Relaxed structures from a DFT study of H2O adsorbed on W(110), with half a layer of O in threefold hollows (2×1)

They can include metastable forms and reference structures, such as a clean host or a free molecule. Learned potentials proposed many of the starting structures, and made any amorphous part.

A slab (H2O9W64), relaxed in r2SCAN+rVV10 with the first 32 atoms held:
75
Lattice="10.9511 0 0 -3.6504 10.3248 0 0 0 25" pbc="T T F"
W 0.913 1.291 5
W 3.65 1.291 5
W 6.388 1.291 5
W 9.126 1.291 5
W 0 3.872 5
W 2.738 3.872 5
W 5.476 3.872 5
W 8.213 3.872 5
W -0.913 6.453 5
W 1.825 6.453 5
W 4.563 6.453 5
W 7.301 6.453 5
W -1.825 9.034 5
W 0.913 9.034 5
W 3.65 9.034 5
W 6.388 9.034 5
W 0 0 7.235
W 2.738 0 7.235
W 5.476 0 7.235
W 8.213 0 7.235
W -0.913 2.581 7.235
W 1.825 2.581 7.235
W 4.563 2.581 7.235
W 7.301 2.581 7.235
W -1.825 5.162 7.235
W 0.913 5.162 7.235
W 3.65 5.162 7.235
W 6.388 5.162 7.235
W -2.738 7.744 7.235
W 0 7.744 7.235
W 2.738 7.744 7.235
W 5.476 7.744 7.235
W 0.905 1.303 9.496
W 3.635 1.311 9.452
W 6.379 1.299 9.497
W 9.109 1.3 9.457
W -0.012 3.882 9.5
W 2.717 3.887 9.464
W 5.465 3.881 9.495
W 8.195 3.879 9.457
W -0.931 6.472 9.506
W 1.805 6.463 9.459
W 4.553 6.461 9.498
W 7.288 6.469 9.472
W -1.833 9.046 9.505
W 0.895 9.047 9.457
W 3.643 9.043 9.495
W 6.382 9.039 9.469
W 10.859 0.081 11.65
W 5.385 0.085 11.655
W 7.318 2.549 11.714
W 1.836 2.561 11.717
W 4.462 2.667 11.658
W 9.939 2.66 11.666
W 0.916 5.14 11.721
W 6.393 5.123 11.701
W 3.542 5.242 11.667
W 9.019 5.225 11.653
W 0.011 7.719 11.707
W 5.461 7.709 11.699
W 2.622 7.826 11.659
W -0.891 10.309 11.698
W 4.583 10.296 11.713
W 8.083 7.788 11.765
O 1.34 0.904 12.851
O 6.811 0.901 12.856
O 0.415 3.486 12.863
O 5.897 3.476 12.856
O -0.508 6.066 12.871
O 4.998 6.062 12.865
O 4.072 8.642 12.852
O -1.299 8.715 12.888
O 7.74 7.582 14.024
H 7.559 6.69 14.347
H -2.355 7.877 14.38

A slab (H2O9W64), relaxed in r2SCAN+rVV10 with the first 32 atoms held:
75
Lattice="10.9511 0 0 -3.6504 10.3248 0 0 0 25" pbc="T T F"
W 0.913 1.291 5
W 3.65 1.291 5
W 6.388 1.291 5
W 9.126 1.291 5
W 0 3.872 5
W 2.738 3.872 5
W 5.476 3.872 5
W 8.213 3.872 5
W -0.913 6.453 5
W 1.825 6.453 5
W 4.563 6.453 5
W 7.301 6.453 5
W -1.825 9.034 5
W 0.913 9.034 5
W 3.65 9.034 5
W 6.388 9.034 5
W 0 0 7.235
W 2.738 0 7.235
W 5.476 0 7.235
W 8.213 0 7.235
W -0.913 2.581 7.235
W 1.825 2.581 7.235
W 4.563 2.581 7.235
W 7.301 2.581 7.235
W -1.825 5.162 7.235
W 0.913 5.162 7.235
W 3.65 5.162 7.235
W 6.388 5.162 7.235
W -2.738 7.744 7.235
W 0 7.744 7.235
W 2.738 7.744 7.235
W 5.476 7.744 7.235
W 0.9 1.301 9.5
W 3.629 1.306 9.464
W 6.378 1.3 9.495
W 9.107 1.298 9.457
W -0.019 3.891 9.506
W 2.717 3.882 9.459
W 5.465 3.88 9.498
W 8.201 3.888 9.472
W -0.92 6.465 9.504
W 1.808 6.466 9.457
W 4.556 6.462 9.494
W 7.295 6.458 9.469
W -1.833 9.046 9.496
W 3.641 9.043 9.497
W 6.371 9.044 9.457
W 0.898 9.055 9.452
W 8.122 7.825 11.65
W 5.375 0.086 11.658
W 10.852 0.079 11.666
W 7.305 2.541 11.701
W 1.829 2.559 11.721
W 9.932 2.644 11.653
W 4.455 2.661 11.668
W 0.923 5.138 11.707
W 6.374 5.128 11.699
W 3.535 5.246 11.658
W 0.022 7.729 11.698
W 5.495 7.715 11.713
W 2.647 7.829 11.655
W -0.902 10.305 11.717
W 4.58 10.293 11.714
W 8.996 5.207 11.766
O 1.327 0.905 12.863
O 6.809 0.895 12.856
O 0.405 3.485 12.871
O 5.91 3.482 12.865
O -0.385 6.136 12.887
O 4.985 6.06 12.852
O -1.397 8.648 12.851
O 4.074 8.645 12.856
O 8.662 5 14.023
H 8.497 4.104 14.343
H -1.433 5.303 14.372

A slab (H2O9W64), relaxed in rev-vdW-DF2 with the first 32 atoms held:
75
Lattice="10.9873 0 0 -3.6624 10.3589 0 0 0 25.0825" pbc="T T F"
W 0.916 1.295 5.017
W 3.662 1.295 5.017
W 6.409 1.295 5.017
W 9.156 1.295 5.017
W 0 3.885 5.017
W 2.747 3.885 5.017
W 5.494 3.885 5.017
W 8.24 3.885 5.017
W -0.916 6.474 5.017
W 1.831 6.474 5.017
W 4.578 6.474 5.017
W 7.325 6.474 5.017
W -1.831 9.064 5.017
W 0.916 9.064 5.017
W 3.662 9.064 5.017
W 6.409 9.064 5.017
W 0 0 7.259
W 2.747 0 7.259
W 5.494 0 7.259
W 8.24 0 7.259
W -0.916 2.59 7.259
W 1.831 2.59 7.259
W 4.578 2.59 7.259
W 7.325 2.59 7.259
W -1.831 5.179 7.259
W 0.916 5.179 7.259
W 3.662 5.179 7.259
W 6.409 5.179 7.259
W -2.747 7.77 7.259
W 0 7.77 7.259
W 2.747 7.77 7.259
W 5.494 7.77 7.259
W 0.907 1.307 9.526
W 3.647 1.317 9.48
W 6.399 1.304 9.526
W 9.139 1.306 9.486
W -0.014 3.895 9.529
W 2.725 3.901 9.491
W 5.482 3.894 9.524
W 8.22 3.893 9.485
W -0.935 6.493 9.534
W 1.809 6.486 9.487
W 4.567 6.482 9.526
W 7.311 6.492 9.5
W -1.841 9.075 9.534
W 0.897 9.079 9.486
W 3.654 9.073 9.524
W 6.402 9.071 9.497
W 5.398 0.094 11.691
W 10.892 0.087 11.688
W 1.837 2.574 11.748
W 7.337 2.563 11.746
W 4.472 2.683 11.696
W 9.968 2.676 11.703
W 6.408 5.145 11.735
W 9.045 5.248 11.69
W 3.549 5.266 11.703
W 0.004 7.748 11.738
W 5.473 7.738 11.731
W 2.626 7.859 11.696
W -0.899 10.35 11.73
W 4.593 10.335 11.746
W 0.914 5.162 11.752
W 8.102 7.82 11.8
O 1.347 0.912 12.896
O 6.837 0.909 12.9
O 0.42 3.502 12.907
O 5.918 3.492 12.901
O -0.505 6.09 12.914
O 5.011 6.086 12.907
O 4.085 8.675 12.896
O -1.3 8.751 12.93
O 7.774 7.602 14.08
H 7.658 6.683 14.389
H -2.348 7.935 14.413

A slab (H2O9W64), relaxed in vdW-DF2 with the first 32 atoms held:
75
Lattice="11.2424 0 0 -3.7475 10.5994 0 0 0 25.665" pbc="T T F"
W 0.937 1.325 5.133
W 3.747 1.325 5.133
W 6.558 1.325 5.133
W 9.369 1.325 5.133
W 0 3.975 5.133
W 2.811 3.975 5.133
W 5.622 3.975 5.133
W 8.431 3.975 5.133
W -0.937 6.625 5.133
W 1.873 6.625 5.133
W 4.684 6.625 5.133
W 7.495 6.625 5.133
W -1.874 9.274 5.133
W 0.937 9.274 5.133
W 3.747 9.274 5.133
W 6.558 9.274 5.133
W 0 0 7.428
W 2.811 0 7.428
W 5.622 0 7.428
W 8.431 0 7.428
W -0.937 2.65 7.428
W 1.873 2.65 7.428
W 4.684 2.65 7.428
W 7.495 2.65 7.428
W -1.874 5.299 7.428
W 0.937 5.299 7.428
W 3.747 5.299 7.428
W 6.558 5.299 7.428
W -2.811 7.95 7.428
W 0 7.95 7.428
W 2.811 7.95 7.428
W 5.622 7.95 7.428
W 3.731 1.347 9.702
W 9.351 1.337 9.709
W 2.788 3.992 9.713
W 5.613 3.985 9.749
W 8.412 3.984 9.707
W 1.852 6.636 9.709
W 7.481 6.644 9.722
W 0.918 9.29 9.707
W 3.741 9.284 9.749
W 6.55 9.283 9.717
W 0.931 1.337 9.751
W 6.55 1.334 9.751
W -0.011 3.985 9.754
W -0.953 6.643 9.759
W 4.676 6.633 9.751
W -1.882 9.285 9.762
W 5.514 0.096 11.964
W 11.133 0.089 11.963
W 1.899 2.623 12.026
W 7.525 2.614 12.024
W 4.566 2.744 11.97
W 10.19 2.738 11.977
W 0.954 5.271 12.03
W 6.575 5.256 12.014
W 3.622 5.387 11.977
W 9.246 5.37 11.965
W 0.025 7.918 12.016
W 5.618 7.908 12.007
W 2.678 8.04 11.97
W -0.901 10.579 12.011
W 4.718 10.566 12.023
W 8.278 8.002 12.064
O 1.38 0.921 13.176
O 6.999 0.918 13.18
O 0.433 3.571 13.187
O 6.059 3.563 13.181
O -0.513 6.221 13.192
O 5.131 6.216 13.187
O -1.331 8.937 13.205
O 4.185 8.865 13.175
O 7.953 7.82 14.473
H -2.419 8.124 14.802
H 7.766 6.951 14.871

A slab (H2O9W64), relaxed in RPBE with the first 32 atoms held:
75
Lattice="11.0749 0 0 -3.6916 10.4415 0 0 0 25.2825" pbc="T T F"
W 0.923 1.306 5.056
W 3.691 1.306 5.056
W 6.46 1.306 5.056
W 9.229 1.306 5.056
W 0 3.916 5.056
W 2.769 3.916 5.056
W 5.538 3.916 5.056
W 8.306 3.916 5.056
W -0.923 6.526 5.056
W 1.846 6.526 5.056
W 4.615 6.526 5.056
W 7.383 6.526 5.056
W -1.846 9.136 5.056
W 0.923 9.136 5.056
W 3.691 9.136 5.056
W 6.46 9.136 5.056
W 0 0 7.317
W 2.769 0 7.317
W 5.538 0 7.317
W 8.306 0 7.317
W -0.923 2.61 7.317
W 1.846 2.61 7.317
W 4.615 2.61 7.317
W 7.384 2.61 7.317
W -1.846 5.22 7.317
W 0.923 5.22 7.317
W 3.691 5.22 7.317
W 6.46 5.22 7.317
W -2.769 7.831 7.317
W 0 7.831 7.317
W 2.769 7.831 7.317
W 5.538 7.831 7.317
W 0.915 1.317 9.603
W 3.675 1.326 9.558
W 6.451 1.315 9.603
W 9.211 1.317 9.564
W -0.013 3.926 9.606
W 2.747 3.931 9.568
W 5.527 3.926 9.601
W 8.286 3.925 9.564
W -0.941 6.544 9.612
W 1.824 6.537 9.564
W 4.604 6.534 9.603
W 7.369 6.544 9.579
W -1.856 9.146 9.616
W 3.684 9.146 9.601
W 6.453 9.143 9.575
W 0.904 9.151 9.563
W 5.445 0.094 11.78
W 10.981 0.091 11.777
W 1.853 2.59 11.841
W 7.396 2.581 11.84
W 4.512 2.703 11.785
W 10.05 2.699 11.792
W 0.924 5.198 11.844
W 6.46 5.185 11.831
W 3.581 5.306 11.79
W 9.121 5.295 11.783
W 0.01 7.808 11.832
W 5.52 7.798 11.827
W 2.653 7.921 11.784
W -0.905 10.427 11.827
W 4.63 10.415 11.839
W 8.174 7.887 11.887
O 1.364 0.913 13.002
O 6.897 0.909 13.005
O 0.43 3.521 13.012
O 5.972 3.513 13.007
O -0.495 6.131 13.018
O 5.053 6.126 13.011
O 4.124 8.738 13.001
O -1.303 8.808 13.034
O 7.785 7.726 14.297
H 7.701 6.809 14.611
H -2.422 8.051 14.61
